Relaxed point defects in Sr5Ga6O14 (P21/c)

Each is one defect in a periodic cell, named by the atoms that it adds and removes. Nearby atoms may have rearranged, and its site needn't be the most stable one. Unless it was free, the lattice is the bulk crystal's, which may come from another functional.

One interstitial Au atom (AuGa24O56Sr20, charge +3), loosely relaxed in r2SCAN:
101
Lattice="8.1556 -8.1909 -0.0253 -8.1556 -8.1909 0.0253 -7.7473 0 -10.861" pbc="T T T"
Sr -4.459 -10.265 -10.861
Sr 0.364 -8.212 -10.882
Sr -9.006 -3.348 -10.567
Sr -9.167 -11.607 -10.478
O -8.659 -14.104 -9.86
O -9.091 -5.818 -9.612
O -11.287 -11.71 -9.498
O -2.98 -12.035 -9.354
O -3.163 -8.348 -9.449
O -5.061 -6.029 -9.374
O -6.009 -8.822 -9.279
O -11.193 -7.908 -9.258
Au -11.094 -5.861 -9.256
O -5.92 -0.736 -9.254
O -4.943 -14.2 -9.189
O -6.45 -11.61 -9.13
O -8.685 -9.661 -9.145
O -0.529 -9.689 -9.115
O -6.611 -3.516 -9.109
Ga -4.718 -7.705 -8.584
Ga -12.941 -7.805 -8.395
Ga -7.022 -10.016 -8.285
Ga -7.041 -1.904 -8.253
Ga -1.916 -8.849 -8.205
Ga -9.962 -8.841 -8.12
Ga -0.581 -5.942 -8.072
Ga -5.621 -4.765 -8.123
Ga -5.708 -12.872 -8.024
Ga -8.664 -5.932 -7.797
Ga -2.888 -3.535 -7.736
Ga -2.845 -11.757 -7.487
O -7.057 -13.811 -7.241
O -1.147 -7.496 -7.213
O -9.104 -7.572 -7.097
O -7.008 -5.54 -7.147
O -1.566 -4.669 -7.139
O -1.619 -12.969 -6.885
O -2.505 -10.073 -6.92
O -10.689 -10.049 -6.944
O -4.441 -4.139 -6.871
O -4.473 -12.328 -6.8
O -4.543 -7.695 -6.792
O -4.54 -15.954 -6.667
O -7.083 -10 -6.477
O 1.076 -9.953 -6.478
Sr -6.619 -7.43 -5.728
Sr 1.478 -7.407 -5.717
Sr -7.927 -12.272 -5.458
Sr -3.1 -6.138 -5.527
Sr 0.232 -12.231 -5.399
Sr -4.707 -10.177 -5.401
Sr -4.638 -1.962 -5.416
Sr -3.087 -14.456 -5.295
Sr -1.108 -8.903 -5.132
Sr -9.202 -8.961 -5.039
O -0.601 -6.335 -4.518
O -8.752 -6.42 -4.374
O -3.259 -8.68 -4.2
O -3.179 -0.491 -4.073
O -3.251 -12.268 -3.971
O -3.313 -4.034 -3.957
O 1.978 -11.533 -3.867
O 2.929 -6.256 -3.921
O -6.123 -11.636 -3.776
O -5.158 -6.245 -3.794
O -0.712 -10.757 -3.671
O -6.699 -8.876 -3.688
O 1.449 -8.785 -3.664
O -0.665 -2.671 -3.678
Ga -4.952 -4.483 -3.171
Ga -4.841 -12.781 -3.126
Ga -7.19 -10.466 -2.814
Ga 0.931 -10.374 -2.847
Ga -2.071 -3.406 -2.768
Ga -2.022 -11.68 -2.75
Ga -5.861 -7.575 -2.687
Ga 2.359 -7.504 -2.678
Ga -0.59 -6.363 -2.721
Ga -0.673 -14.563 -2.592
Ga -2.996 -8.894 -2.445
Ga 5.129 -8.724 -2.304
O -1.629 -7.722 -1.932
O -1.109 -12.945 -1.752
O -1.302 -4.846 -1.802
O -7.189 -6.776 -1.687
O 0.96 -6.697 -1.74
O -1.772 -15.725 -1.638
O -4.562 -8.259 -1.556
O -2.667 -10.444 -1.498
O -2.636 -2.19 -1.465
O 3.549 -8.159 -1.446
O 3.491 -4.567 -1.345
O -4.842 -4.366 -1.347
Sr -3.34 -6.173 -1.218
O 0.897 -10.474 -1.034
O 0.875 -2.352 -1.025
Sr 1.199 -12.966 -0.384
Sr 1.418 -4.845 -0.354
Sr 0.008 -8.354 -0.155
Sr -4.867 -10.322 -0.09
Sr 4.832 -6.217 -0.057

One interstitial Au atom (AuGa24O56Sr20, charge +1), relaxed in r2SCAN:
101
Lattice="8.1556 -8.1909 -0.0253 -8.1556 -8.1909 0.0253 -7.7473 0 -10.861" pbc="T T T"
Sr -2.92 -6.094 -10.85
Sr -12.532 -10.258 -10.839
Sr -4.436 -10.27 -10.806
Sr -7.672 -8.166 -10.849
Sr -9.043 -11.465 -10.537
Sr -9.078 -3.618 -10.346
O -8.667 -5.998 -9.804
O -8.751 -13.885 -9.678
Au -7.348 -15.376 -9.508
O -11.156 -11.827 -9.493
O -3.053 -11.813 -9.51
O -11.28 -8.368 -9.399
O -3.099 -8.247 -9.425
O -5.06 -6.043 -9.352
O -4.906 -14.195 -9.261
O -0.519 -9.735 -9.202
O -5.917 -8.876 -9.195
O -14.174 -8.755 -9.219
O -6.468 -11.649 -9.127
O -8.613 -9.637 -9.079
O -6.483 -3.443 -9.124
Ga -12.756 -7.694 -8.494
Ga -4.665 -7.697 -8.535
Ga -7.051 -1.875 -8.287
Ga -6.977 -10.065 -8.238
Ga -10.036 -8.921 -8.154
Ga -1.871 -8.895 -8.223
Ga -5.649 -12.948 -8.081
Ga -5.689 -4.805 -8.109
Ga -8.725 -6.011 -7.99
Ga -0.667 -5.876 -7.843
Ga -2.878 -11.786 -7.713
Ga -2.93 -3.589 -7.713
O -1.143 -7.536 -7.161
O -7.073 -5.609 -7.186
O -7.096 -13.67 -7.128
O -9.317 -7.55 -7.128
O -9.729 -4.742 -7.072
O -2.475 -10.121 -6.951
O -10.661 -10.138 -6.899
O -1.71 -4.72 -6.914
O -4.511 -4.144 -6.871
O -4.435 -12.355 -6.838
O -4.546 -15.965 -6.733
O -4.539 -7.707 -6.735
O 1.061 -9.96 -6.51
O -7.078 -9.99 -6.425
Sr 1.502 -7.41 -5.769
Sr -6.648 -7.449 -5.71
Sr -3.084 -14.382 -5.484
Sr 0.208 -12.277 -5.446
Sr -4.611 -10.184 -5.427
Sr -3.157 -6.188 -5.374
Sr 0.154 -4.056 -5.391
Sr -4.678 -2.013 -5.42
Sr -9.273 -8.958 -5.079
Sr -1.094 -8.919 -5.1
O -8.806 -6.399 -4.413
O -0.701 -6.348 -4.408
O -3.216 -8.633 -4.101
O -3.242 -0.537 -4.131
O -3.224 -12.275 -3.983
O 2.948 -6.304 -3.958
O -6.065 -11.704 -3.895
O -5.287 -6.216 -3.855
O -3.287 -3.962 -3.925
O 2.001 -11.595 -3.79
O -0.69 -10.791 -3.684
O -6.573 -8.876 -3.656
O 1.406 -8.813 -3.715
O -0.628 -2.565 -3.577
Ga -4.806 -12.841 -3.155
Ga -4.87 -4.543 -3.099
Ga -7.027 -10.512 -2.897
Ga 0.941 -10.399 -2.829
Ga -2.059 -11.596 -2.743
Ga 2.246 -7.493 -2.715
Ga -2.065 -3.36 -2.69
Ga -0.759 -14.473 -2.632
Ga -5.857 -7.498 -2.623
Ga -0.77 -6.307 -2.594
Ga 4.965 -8.649 -2.37
Ga -3.046 -8.684 -2.307
O -2.002 -15.55 -1.756
O 0.891 -6.66 -1.784
O -1.122 -12.871 -1.743
O -7.353 -6.872 -1.708
O -1.31 -4.74 -1.702
O -1.762 -7.551 -1.629
O -2.709 -10.354 -1.512
O 3.407 -8.192 -1.471
O -4.599 -8.084 -1.418
O 3.495 -4.606 -1.381
O -2.552 -2.033 -1.446
O -4.711 -4.54 -1.296
O 1.105 -2.476 -1.116
O 0.886 -10.463 -1.016
Sr -0.445 -0.697 -0.726
Sr 1.301 -13.019 -0.426
Sr 1.397 -4.839 -0.359
Sr -3.341 -6.192 -0.048

One interstitial Au atom (AuGa24O56Sr20, charge -1), loosely relaxed in r2SCAN:
101
Lattice="8.1556 -8.1909 -0.0253 -8.1556 -8.1909 0.0253 -7.7473 0 -10.861" pbc="T T T"
Sr -4.417 -10.139 -10.816
Sr -7.633 -8.142 -10.83
Sr -7.575 -16.171 -10.634
Sr -9.049 -11.555 -10.519
Sr -9.083 -3.307 -10.458
O -8.606 -5.921 -9.876
O -8.76 -13.997 -9.826
O -11.196 -11.828 -9.559
O -11.281 -8.399 -9.528
O -5.794 -14.544 -9.402
O -3.125 -8.089 -9.413
O -5.147 -6.027 -9.409
O -6.494 -11.655 -9.153
O -2.81 -10.843 -9.192
O -5.928 -8.873 -9.203
O -5.795 -0.941 -9.214
O -8.63 -9.645 -9.124
O -0.415 -9.563 -9.127
O -6.73 -3.554 -9.099
Au -11.429 -5.589 -8.8
Ga -12.858 -7.76 -8.612
Ga -4.703 -7.644 -8.555
Ga -6.996 -10.081 -8.27
Ga -2.006 -9.056 -8.279
Ga -10.07 -8.882 -8.224
Ga -7.011 -1.922 -8.236
Ga -5.751 -13.055 -8.141
Ga -5.786 -4.827 -8.14
Ga -0.652 -5.995 -8.04
Ga -8.857 -5.872 -8.036
Ga -2.948 -3.614 -7.779
Ga -2.918 -11.639 -7.521
O -1.154 -7.602 -7.256
O -9.329 -7.512 -7.184
O -7.155 -5.628 -7.203
O -7.177 -13.71 -7.145
O -1.712 -4.783 -7.073
O -10.661 -10.147 -6.964
O -1.503 -12.734 -6.911
O -4.565 -4.119 -6.949
O -4.558 -15.972 -6.804
O -4.624 -12.213 -6.843
O -4.652 -7.66 -6.756
O -2.556 -9.997 -6.713
O -7.152 -9.968 -6.462
O 1.093 -10.014 -6.442
Sr -6.762 -7.462 -5.792
Sr 1.495 -7.406 -5.822
Sr -3.099 -14.373 -5.493
Sr -8.023 -12.24 -5.457
Sr -3.131 -6.234 -5.505
Sr -4.65 -1.974 -5.453
Sr -4.724 -10.119 -5.375
Sr -7.808 -4.115 -5.372
Sr -1.064 -8.939 -5.173
Sr -9.317 -8.967 -5.136
O -0.626 -6.358 -4.506
O -8.849 -6.462 -4.382
O -3.214 -8.586 -4.18
O -3.225 -0.468 -4.079
O -3.296 -12.216 -4.011
O -5.297 -6.206 -3.974
O 2.947 -6.243 -4.003
O -3.267 -4.051 -4.017
O -6.197 -11.641 -3.793
O 2.074 -11.552 -3.751
O -0.651 -10.803 -3.686
O -6.623 -8.862 -3.7
O 1.503 -8.794 -3.72
O -0.713 -2.581 -3.647
Ga -4.882 -12.77 -3.165
Ga -4.841 -4.579 -3.144
Ga -2.033 -11.667 -2.8
Ga -7.204 -10.411 -2.809
Ga 0.974 -10.353 -2.838
Ga -5.809 -7.502 -2.732
Ga 2.386 -7.483 -2.74
Ga -0.62 -6.37 -2.706
Ga -2.085 -3.438 -2.746
Ga -0.702 -14.598 -2.592
Ga -2.971 -8.811 -2.422
Ga 5.158 -8.71 -2.306
O -1.179 -12.965 -1.787
O -1.565 -7.742 -1.837
O -7.183 -6.728 -1.763
O 0.992 -6.678 -1.808
O -1.286 -4.839 -1.797
O -1.709 -15.786 -1.58
O -2.678 -10.428 -1.564
O -4.531 -8.154 -1.572
O 3.573 -8.093 -1.481
O -2.728 -2.211 -1.505
O 3.428 -4.57 -1.39
O -4.64 -4.655 -1.339
O 0.935 -10.429 -1.027
O 0.908 -2.305 -1.029
Sr -3.099 -6.363 -0.547
Sr 1.345 -12.971 -0.418
Sr 1.287 -4.785 -0.377
Sr -4.798 -10.298 -0.047
Sr 4.831 -6.107 -0.035

One interstitial Au atom (AuGa24O56Sr20, atomic moments summing to 0.8 μB), loosely relaxed in r2SCAN:
101
Lattice="8.1556 -8.1909 -0.0253 -8.1556 -8.1909 0.0253 -7.7473 0 -10.861" pbc="T T T"
Sr -4.453 -10.313 -10.802
Sr -7.683 -8.172 -10.846
Sr -2.935 -6.09 -10.843
Sr -9.11 -11.425 -10.58
Sr -9.036 -3.59 -10.343
O -8.655 -6.011 -9.807
O -8.905 -13.72 -9.746
O -11.232 -11.757 -9.513
O -3.02 -11.817 -9.517
O -11.192 -8.303 -9.423
O -3.101 -8.269 -9.434
Au -7.183 -15.416 -9.257
O -5.055 -6.054 -9.349
O -4.815 -14.201 -9.23
O -0.505 -9.726 -9.166
O -5.924 -8.876 -9.204
O -5.714 -0.949 -9.202
O -6.384 -11.644 -9.128
O -8.594 -9.669 -9.069
O -6.69 -3.584 -9.063
Ga -12.742 -7.769 -8.512
Ga -4.661 -7.715 -8.541
Ga -7.021 -1.913 -8.273
Ga -6.956 -10.09 -8.24
Ga -10.014 -8.917 -8.16
Ga -1.859 -8.867 -8.213
Ga -5.625 -12.972 -8.069
Ga -5.713 -4.84 -8.098
Ga -8.71 -6.017 -7.992
Ga -0.664 -5.854 -7.951
Ga -2.858 -11.781 -7.72
Ga -2.944 -3.574 -7.739
O -7.064 -5.671 -7.152
O -7.104 -13.6 -7.104
O -9.287 -7.559 -7.12
O -1.232 -7.47 -7.143
O -9.711 -4.743 -7.073
O -2.472 -10.114 -6.954
O -1.714 -4.705 -6.962
O -10.663 -10.128 -6.905
O -4.529 -4.133 -6.888
O -4.406 -12.357 -6.832
O -4.525 -15.955 -6.732
O -4.55 -7.723 -6.742
O 1.046 -9.962 -6.488
O -7.065 -9.999 -6.426
Sr 1.506 -7.384 -5.805
Sr -6.653 -7.495 -5.706
Sr -3.085 -14.365 -5.508
Sr -4.605 -10.199 -5.426
Sr -3.146 -6.181 -5.421
Sr -7.915 -4.085 -5.442
Sr 0.104 -4.046 -5.403
Sr -4.682 -1.995 -5.44
Sr -9.3 -8.951 -5.078
Sr -1.076 -8.898 -5.122
O -8.825 -6.413 -4.416
O -0.699 -6.329 -4.403
O -3.212 -8.612 -4.133
O -3.253 -0.549 -4.105
O -3.251 -12.257 -4.004
O 2.949 -6.3 -3.959
O -6.1 -11.7 -3.877
O -5.302 -6.209 -3.87
O -3.293 -3.971 -3.901
O 2.013 -11.576 -3.802
O -0.685 -10.789 -3.725
O 1.391 -8.798 -3.724
O -6.573 -8.884 -3.639
O -0.655 -2.562 -3.59
Ga -4.825 -12.831 -3.161
Ga -4.887 -4.545 -3.087
Ga -7.074 -10.507 -2.879
Ga -2.057 -11.586 -2.789
Ga 0.936 -10.396 -2.841
Ga 2.249 -7.496 -2.719
Ga -2.07 -3.353 -2.672
Ga -0.774 -14.476 -2.637
Ga -5.865 -7.484 -2.63
Ga -0.759 -6.297 -2.592
Ga -3.045 -8.654 -2.341
Ga 4.976 -8.662 -2.342
O -1.126 -12.856 -1.789
O 0.901 -6.653 -1.778
O -2.001 -15.551 -1.737
O -7.361 -6.865 -1.716
O -1.317 -4.741 -1.693
O -2.713 -10.335 -1.575
O -1.75 -7.551 -1.642
O 3.399 -8.206 -1.47
O -4.588 -8.053 -1.441
O 3.487 -4.583 -1.387
O -2.538 -2.033 -1.417
O -4.78 -4.545 -1.28
O 1.039 -2.462 -1.095
O 0.858 -10.457 -1.029
Sr -0.407 -0.586 -0.585
Sr 1.226 -13.081 -0.346
Sr 1.397 -4.838 -0.34
Sr -4.771 -10.247 -0.057
Sr -3.33 -6.164 -0.035

One interstitial Au atom (AuGa24O56Sr20, charge +2, atomic moments summing to 0.9 μB), loosely relaxed in r2SCAN:
101
Lattice="8.1556 -8.1909 -0.0253 -8.1556 -8.1909 0.0253 -7.7473 0 -10.861" pbc="T T T"
Sr -7.671 -8.157 -10.859
Sr -2.94 -6.09 -10.873
Sr -4.442 -10.27 -10.809
Sr -9.037 -11.459 -10.541
Sr -9.091 -3.591 -10.334
O -8.671 -5.979 -9.803
O -8.642 -13.987 -9.677
O -3.102 -11.932 -9.514
O -11.139 -11.848 -9.507
Au -7.201 -15.436 -9.443
O -11.233 -8.301 -9.402
O -3.112 -8.242 -9.444
O -5.068 -6.033 -9.361
O -5.196 -14.305 -9.294
O -0.464 -9.584 -9.249
O -5.915 -8.878 -9.203
O -5.93 -0.641 -9.209
O -6.497 -11.647 -9.142
O -8.61 -9.632 -9.09
O -6.556 -3.467 -9.11
Ga -4.677 -7.686 -8.544
Ga -12.695 -7.753 -8.45
Ga -7.051 -1.896 -8.264
Ga -6.98 -10.051 -8.241
Ga -1.893 -8.87 -8.237
Ga -5.712 -12.914 -8.06
Ga -10.005 -8.907 -8.15
Ga -5.705 -4.812 -8.108
Ga -8.718 -6.009 -7.987
Ga -0.685 -5.862 -7.84
Ga -2.882 -11.818 -7.716
Ga -2.953 -3.575 -7.725
O -1.104 -7.541 -7.194
O -7.07 -5.622 -7.174
O -7.124 -13.676 -7.12
O -9.3 -7.547 -7.114
O -9.72 -4.739 -7.061
O -2.473 -10.134 -7.005
O -4.442 -12.399 -6.859
O -10.686 -10.119 -6.923
O -1.73 -4.71 -6.927
O -4.531 -4.121 -6.882
O -4.535 -15.918 -6.707
O -4.524 -7.707 -6.746
O 1.052 -9.948 -6.497
O -7.076 -10.003 -6.429
Sr -6.636 -7.456 -5.702
Sr 1.507 -7.388 -5.727
Sr -3.056 -14.387 -5.436
Sr -4.607 -10.19 -5.431
Sr -3.172 -6.182 -5.362
Sr -7.935 -4.104 -5.399
Sr 0.13 -4.055 -5.374
Sr -4.677 -2.014 -5.387
Sr -9.267 -8.963 -5.072
Sr -1.095 -8.922 -5.114
O -8.787 -6.403 -4.399
O -0.708 -6.34 -4.41
O -3.219 -8.637 -4.115
O -3.231 -0.536 -4.121
O -3.223 -12.263 -3.985
O -6.065 -11.705 -3.911
O 2.963 -6.301 -3.941
O -3.29 -3.953 -3.919
O 1.998 -11.596 -3.775
O -5.289 -6.216 -3.844
O -0.688 -10.781 -3.692
O 1.419 -8.806 -3.712
O -6.59 -8.872 -3.64
O -0.63 -2.568 -3.563
Ga -4.805 -12.83 -3.154
Ga -4.869 -4.542 -3.093
Ga -7.022 -10.523 -2.9
Ga 0.939 -10.384 -2.833
Ga -2.052 -11.589 -2.749
Ga 2.253 -7.489 -2.702
Ga -2.069 -3.358 -2.678
Ga -0.756 -14.47 -2.622
Ga -5.858 -7.499 -2.613
Ga -0.769 -6.299 -2.595
Ga 4.963 -8.645 -2.362
Ga -3.039 -8.686 -2.324
O -2.006 -15.539 -1.752
O 0.891 -6.65 -1.789
O -1.115 -12.863 -1.742
O -7.35 -6.869 -1.676
O -1.328 -4.741 -1.681
O -1.762 -7.548 -1.64
O -2.691 -10.347 -1.514
O 3.41 -8.185 -1.455
O -4.592 -8.092 -1.421
O 3.489 -4.578 -1.378
O -2.548 -2.028 -1.429
O -4.714 -4.536 -1.289
O 1.11 -2.479 -1.116
O 0.888 -10.449 -1.019
Sr -0.434 -0.696 -0.79
Sr 1.273 -12.963 -0.487
Sr 1.381 -4.837 -0.358
Sr -3.313 -6.195 -0.105
Sr -4.76 -10.289 -0.03

One interstitial Li atom (Ga24LiO56Sr20, charge +1), loosely relaxed in r2SCAN:
101
Lattice="8.1556 -8.1909 -0.0253 -8.1556 -8.1909 0.0253 -7.7473 0 -10.861" pbc="T T T"
Sr -4.373 -10.235 -10.854
Sr -7.695 -8.231 -10.86
Sr -2.988 -6.121 -10.851
Sr -12.602 -10.415 -10.827
Sr -9.084 -11.596 -10.465
Sr -9.009 -3.365 -10.494
O -8.73 -14.146 -9.85
O -8.582 -5.865 -9.823
O -5.045 -14.29 -9.481
O -11.193 -11.88 -9.484
O -2.986 -11.827 -9.548
O -14.124 -8.733 -9.358
O -3.081 -8.306 -9.407
O -11.234 -8.247 -9.393
O -5.077 -6.08 -9.342
O -5.908 -8.915 -9.203
O -6.534 -11.697 -9.148
O -8.627 -9.696 -9.1
O -0.483 -9.712 -9.059
O -6.335 -3.393 -9.144
Ga -12.79 -7.71 -8.505
Ga -4.665 -7.732 -8.532
Ga -6.984 -10.104 -8.253
Ga -6.921 -1.809 -8.324
Ga -5.663 -13.04 -8.2
Ga -10.006 -8.883 -8.173
Ga -1.894 -8.924 -8.135
Ga -0.563 -5.986 -8.058
Ga -5.61 -4.774 -8.111
Ga -8.673 -5.954 -8.01
Ga -2.878 -11.826 -7.739
Ga -2.831 -3.6 -7.713
O -7.033 -13.854 -7.259
O -9.14 -7.566 -7.177
O -1.108 -7.547 -7.168
O -7.039 -5.501 -7.18
O -1.525 -4.729 -7.068
O -9.776 -4.806 -7.046
O -4.478 -12.399 -6.944
O -2.49 -10.18 -6.899
O -10.652 -10.113 -6.931
O -4.392 -4.206 -6.855
O -4.517 -15.918 -6.752
O -4.497 -7.728 -6.734
O 1.198 -9.955 -6.538
O -7.045 -10.038 -6.441
Sr 1.495 -7.498 -5.801
Sr -6.642 -7.398 -5.755
Sr 0.168 -12.196 -5.476
Sr -3.121 -6.091 -5.469
Sr -3.08 -14.401 -5.407
Sr -7.833 -12.348 -5.416
Sr -4.648 -10.213 -5.412
Sr -4.613 -2.018 -5.39
Sr -9.192 -8.99 -5.105
Sr -1.212 -8.849 -5.05
O -8.717 -6.378 -4.377
O -0.73 -6.388 -4.396
O -3.167 -0.45 -4.141
O -3.316 -8.686 -3.998
O 2.892 -6.218 -3.954
O -3.319 -3.952 -3.95
O -3.232 -12.267 -3.924
O -5.248 -6.241 -3.883
O -6.083 -11.586 -3.76
O 1.969 -11.641 -3.797
O -0.691 -10.701 -3.676
O -6.712 -8.832 -3.667
O 1.538 -8.827 -3.724
O -0.65 -2.681 -3.691
Ga -4.84 -12.775 -3.098
Ga -4.878 -4.568 -3.109
Ga 0.975 -10.378 -2.855
Ga -7.186 -10.435 -2.799
Ga -2.022 -11.57 -2.73
Ga -5.84 -7.528 -2.695
Ga 2.292 -7.467 -2.711
Ga -2.074 -3.364 -2.728
Ga -0.648 -14.482 -2.597
Ga -0.785 -6.324 -2.584
Ga 5.081 -8.619 -2.37
Ga -3.08 -8.71 -2.209
O -1.019 -12.835 -1.784
O 0.878 -6.714 -1.783
O -1.89 -15.54 -1.71
O -1.332 -4.748 -1.716
O -1.8 -7.541 -1.593
O -7.203 -6.832 -1.577
O 3.512 -8.098 -1.48
O -2.574 -2.042 -1.483
O -2.694 -10.382 -1.447
O -4.678 -8.112 -1.358
O 3.41 -4.568 -1.315
O -4.709 -4.54 -1.307
O 0.95 -10.404 -1.04
O 0.856 -2.316 -1.014
Sr 1.265 -12.87 -0.46
Sr 1.285 -4.881 -0.323
Sr 7.749 -8.255 -0.067
Li -5.846 -7.457 -0.007
Sr -3.192 -6.014 0.001

One interstitial P atom (Ga24O56PSr20, charge -3), loosely relaxed in r2SCAN:
101
Lattice="8.1556 -8.1909 -0.0253 -8.1556 -8.1909 0.0253 -7.7473 0 -10.861" pbc="T T T"
Sr -12.728 -10.33 -10.783
Sr -4.355 -10.326 -10.849
Sr -7.833 -8.22 -10.792
Sr -9.323 -11.364 -10.581
Sr -8.793 -3.286 -10.474
O -8.658 -14.018 -9.896
O -8.418 -5.841 -9.852
P -10.721 -8.401 -9.718
O -4.947 -14.26 -9.583
O -2.785 -11.791 -9.612
O -3.155 -3.769 -9.551
O -14.196 -8.642 -9.399
O -2.928 -8.27 -9.448
O -5 -6.077 -9.386
O -5.809 -8.844 -9.309
O -6.423 -3.476 -9.158
O -5.834 -11.693 -9.079
O -0.289 -9.665 -9.071
O -8.269 -10.064 -8.935
Ga -12.668 -7.848 -8.679
Ga -4.529 -7.72 -8.618
Ga -6.566 -10.221 -8.278
Ga -1.696 -8.909 -8.198
Ga -6.544 -1.801 -8.205
Ga -8.586 -6.061 -8.052
Ga -0.62 -5.843 -8.099
Ga -5.577 -4.798 -8.136
Ga -5.397 -13.318 -8.041
Ga -9.579 -9.115 -7.975
Ga -2.754 -11.819 -7.808
Ga -3.121 -3.31 -7.754
O -4.555 -1.806 -7.802
O -7.12 -13.563 -7.275
O -1.01 -7.478 -7.207
O -6.974 -5.568 -7.189
O -1.767 -4.71 -7.222
O -4.75 -15.153 -7.076
O -8.776 -7.663 -7.075
O -9.703 -4.886 -7.134
O -2.337 -10.177 -6.964
O -4.262 -12.373 -6.871
O -4.379 -7.75 -6.821
O -4.448 -4.319 -6.773
O -10.172 -10.273 -6.63
O -6.716 -9.987 -6.472
O 1.058 -9.887 -6.45
Sr 1.421 -7.307 -5.874
Sr -6.5 -7.504 -5.846
Sr -8.165 -11.94 -5.731
Sr -3.09 -6.079 -5.553
Sr -7.952 -4.003 -5.563
Sr -3.154 -14.252 -5.493
Sr -4.492 -10.294 -5.457
Sr -4.675 -2.072 -5.382
Sr -1.089 -8.859 -5.089
Sr -9.245 -8.711 -4.868
O -0.701 -6.306 -4.47
O -8.922 -6.213 -4.383
O -3.239 -8.667 -4.136
O -3.32 -0.379 -4.142
O -3.375 -12.215 -4.028
O 2.834 -6.244 -3.979
O -6.189 -11.572 -3.861
O -5.282 -6.225 -3.931
O -3.354 -3.986 -3.949
O 1.925 -11.61 -3.84
O -0.743 -10.81 -3.727
O 1.391 -8.816 -3.719
O -0.736 -2.572 -3.696
O -6.878 -8.742 -3.649
Ga -4.969 -12.768 -3.178
Ga -4.952 -4.562 -3.138
Ga -7.23 -10.416 -2.859
Ga 0.89 -10.415 -2.851
Ga -2.167 -11.557 -2.816
Ga 2.234 -7.491 -2.73
Ga -5.968 -7.428 -2.685
Ga -0.773 -6.277 -2.658
Ga -2.112 -3.359 -2.747
Ga -0.797 -14.377 -2.6
Ga 5.02 -8.63 -2.358
Ga -3.16 -8.634 -2.32
O -1.824 -7.497 -1.757
O 0.837 -6.735 -1.778
O -1.311 -4.709 -1.752
O -1.838 -15.66 -1.729
O -1.408 -12.856 -1.727
O -7.317 -6.574 -1.746
O -2.854 -10.342 -1.618
O -4.756 -8.113 -1.518
O 3.454 -8.104 -1.491
O -2.679 -2.074 -1.526
O 3.393 -4.615 -1.415
O -4.829 -4.411 -1.346
O 0.864 -2.328 -1.079
O 0.799 -10.454 -1.04
Sr 1.358 -4.96 -0.303
Sr 1.248 -12.976 -0.181
Sr -3.271 -5.833 -0.102
Sr 8.072 -8.123 -0.028
Sr 4.85 -6.055 -0.039

One interstitial P atom (Ga24O56PSr20, charge -1), loosely relaxed in r2SCAN:
101
Lattice="8.1556 -8.1909 -0.0253 -8.1556 -8.1909 0.0253 -7.7473 0 -10.861" pbc="T T T"
Sr 0.241 -8.264 -10.851
Sr -12.547 -10.316 -10.818
Sr -7.683 -8.13 -10.815
Sr -8.878 -11.565 -10.56
Sr -9.264 -3.32 -10.604
O -8.329 -14.148 -9.884
O -8.71 -5.836 -9.881
O -11.024 -11.854 -9.61
O -11.212 -8.294 -9.475
O -3.088 -11.5 -9.415
P -2.711 -8.127 -9.365
O -5.333 -6.215 -9.431
O -4.867 -14.152 -9.344
O -14.079 -8.766 -9.275
O -8.647 -9.69 -9.152
O -6.005 -9 -9.248
O -5.974 -3.427 -9.198
O -6.534 -11.709 -9.129
O -0.236 -10.092 -8.984
O -2.512 -6.595 -8.682
Ga -12.759 -7.668 -8.604
Ga -4.791 -7.81 -8.548
Ga -6.676 -1.962 -8.313
Ga -7.055 -10.138 -8.239
Ga -10.046 -8.943 -8.213
Ga -5.586 -4.903 -8.154
Ga -5.684 -13.007 -8.097
Ga -0.617 -6.136 -8.111
Ga -8.742 -5.992 -8.069
Ga -1.468 -9.234 -7.896
Ga -2.746 -3.738 -7.833
Ga -2.911 -11.803 -7.649
O -7.015 -13.896 -7.217
O -9.12 -7.63 -7.241
O -7.126 -5.433 -7.24
O -0.631 -7.786 -7.059
O -9.917 -4.949 -7.106
O -1.433 -4.769 -7.072
O -10.646 -10.221 -7.004
O -4.305 -4.361 -6.953
O -4.528 -12.273 -6.849
O -12.543 -7.766 -6.818
O -4.738 -7.795 -6.727
O -2.136 -10.4 -6.604
O 1.398 -10.128 -6.526
O -7.146 -10.064 -6.435
Sr 1.62 -7.624 -5.919
Sr -6.799 -7.318 -5.731
Sr 0 -12.077 -5.632
Sr -3.166 -6.202 -5.613
Sr 0.296 -4.248 -5.452
Sr -4.524 -2.205 -5.463
Sr -3.134 -14.429 -5.418
Sr -4.712 -10.146 -5.405
Sr -9.267 -9.057 -5.161
Sr -1.089 -8.784 -4.843
O -8.879 -6.388 -4.437
O -0.808 -6.335 -4.391
O -3.244 -0.518 -4.172
O -3.297 -8.65 -4.076
O -3.339 -12.275 -3.979
O 2.816 -6.243 -3.992
O -3.377 -4.067 -4.038
O 1.951 -11.646 -3.853
O -5.303 -6.282 -3.93
O -6.161 -11.573 -3.802
O -0.733 -10.825 -3.657
O -6.746 -8.851 -3.699
O 1.3 -8.817 -3.691
O -0.725 -2.711 -3.718
Ga -4.945 -12.778 -3.155
Ga -4.945 -4.624 -3.151
Ga 0.927 -10.464 -2.856
Ga -2.132 -11.625 -2.765
Ga -7.264 -10.436 -2.829
Ga 2.188 -7.48 -2.75
Ga -2.165 -3.434 -2.814
Ga -5.893 -7.541 -2.692
Ga -0.765 -14.54 -2.648
Ga -0.822 -6.313 -2.59
Ga 5.009 -8.683 -2.385
Ga -3.107 -8.73 -2.285
O -1.328 -12.971 -1.767
O -7.309 -6.797 -1.751
O 0.845 -6.639 -1.791
O -1.868 -15.714 -1.735
O -1.769 -7.621 -1.652
O -1.437 -4.776 -1.74
O 3.401 -8.169 -1.567
O -2.784 -2.17 -1.588
O -2.738 -10.39 -1.515
O -4.664 -8.11 -1.441
O -4.722 -4.591 -1.35
O 3.298 -4.499 -1.379
O 0.87 -10.521 -1.046
O 0.774 -2.315 -1.046
Sr 1.365 -13.213 -0.276
Sr 1.202 -4.78 -0.325
Sr 4.869 -5.877 -0.19
Sr 3.184 -10.32 -0.081
Sr -3.3 -6.207 -0.121
